Relaxed surfaces of CeN (Fm-3m)

Miller indices refer to the conventional cell with roughly a = 4.9 Å. A slab's termination, or an adsorbate's site, needn't be the most stable one. Unless it was free, the lattice is the bulk crystal's, which may come from another functional.

A (100) slab (6 Ce and 6 N atoms), relaxed in LDA:
12
Lattice="3.507 0 0 0 3.507 0 0 0 27.9792" pbc="T T F"
Ce 0 0 7.85
N 1.754 1.754 7.921
N 0 0 10.171
Ce 1.754 1.754 10.308
Ce 0 0 12.756
N 1.754 1.754 12.768
N 0 0 15.211
Ce 1.754 1.754 15.223
Ce 0 0 17.671
N 1.754 1.754 17.809
N 0 0 20.058
Ce 1.754 1.754 20.129

A (210) slab (14 Ce and 14 N atoms), relaxed in LDA:
28
Lattice="4.9597 0 0 -2.4798 5.5451 0 0 0 29.9973" pbc="T T F"
Ce 0 0.082 7.868
N 2.48 0.158 8.103
N 0 1.951 8.951
Ce 2.48 2.18 8.976
N 2.48 4.503 9.835
Ce 0 4.383 9.995
N 2.48 1.104 11.04
Ce 0 1.088 11.182
N 0 3.313 12.231
Ce 2.48 3.32 12.232
Ce 0 5.533 13.334
N 2.48 5.53 13.357
Ce 0 2.222 14.448
N 2.48 2.213 14.431
Ce 2.48 4.432 15.549
N 0 4.441 15.566
N 0 1.124 16.641
Ce 2.48 1.121 16.664
Ce 0 3.334 17.765
N 2.48 3.341 17.766
Ce 0 0.021 18.816
N 2.48 0.005 18.957
Ce 2.48 2.271 20.002
N 0 2.151 20.163
Ce 0 4.474 21.021
N 2.48 4.703 21.046
N 2.48 0.951 21.895
Ce 0 1.027 22.129

A (110) slab (18 Ce and 18 N atoms), relaxed in LDA:
36
Lattice="4.9597 0 0 0 7.0141 0 0 0 31.3617" pbc="T T F"
Ce 0 0 7.939
N 2.48 0 8.17
N 0 1.507 9.521
N 0 5.507 9.521
Ce 2.48 1.732 9.601
Ce 2.48 5.282 9.601
N 2.48 7.013 11.183
Ce 0 3.507 11.28
N 2.48 3.508 11.251
Ce 0 0 11.384
N 0 1.79 13.046
N 0 5.224 13.047
Ce 2.48 1.765 13.058
Ce 2.48 5.249 13.06
Ce 0 0.001 14.81
N 2.48 0.002 14.798
Ce 0 3.507 14.799
N 2.48 3.505 14.803
N 0 1.751 16.564
Ce 2.48 1.753 16.552
N 0 5.263 16.559
Ce 2.48 5.261 16.562
Ce 0 3.519 18.302
N 2.48 3.544 18.315
Ce 0 7.003 18.304
N 2.48 6.977 18.316
Ce 2.48 1.754 19.978
N 0 5.26 20.11
Ce 2.48 5.261 20.081
N 0 1.754 20.178
Ce 0 0.022 21.76
N 2.48 0.246 21.841
N 2.48 3.261 21.841
Ce 0 3.486 21.76
N 0 1.753 23.192
Ce 2.48 1.754 23.422

A (311) slab (20 Ce and 20 N atoms), relaxed in LDA:
40
Lattice="6.0744 0 0 2.0248 6.7155 0 0 0 30.534" pbc="T T F"
N 6.434 3.569 8.253
Ce 1.068 1.556 8.615
Ce 2.063 4.815 8.619
N 2.841 2.782 9.363
N 3.962 6.177 9.463
Ce 5.034 3.987 9.97
Ce 3.982 0.628 10.075
N 6.066 1.826 10.661
N 7.077 5.2 10.663
Ce 2.003 3.067 11.604
Ce 2.997 6.414 11.577
N 3.065 0.908 12.19
N 4.046 4.27 12.265
Ce 5.054 2.145 13.013
Ce 6.058 5.493 13.019
N 6.042 0.007 13.815
N 7.067 3.366 13.794
Ce 2.028 1.217 14.52
Ce 3.04 4.58 14.529
N 4.049 2.439 15.266
N 5.062 5.802 15.268
Ce 5.058 0.309 16.014
Ce 6.071 3.661 16.005
N 1.044 1.519 16.719
N 2.045 4.876 16.74
Ce 3.054 2.748 17.515
Ce 4.058 6.097 17.521
N 4.021 0.619 18.344
N 5.066 3.972 18.269
Ce 7.109 5.175 18.93
Ce 6.115 1.827 18.957
N 2.035 3.042 19.871
N 3.045 6.416 19.873
Ce 3.105 0.898 20.459
Ce 4.077 4.255 20.564
N 5.149 2.065 21.071
N 6.27 5.46 21.171
Ce 7.049 3.427 21.915
Ce 8.043 6.686 21.919
N 2.678 4.673 22.281
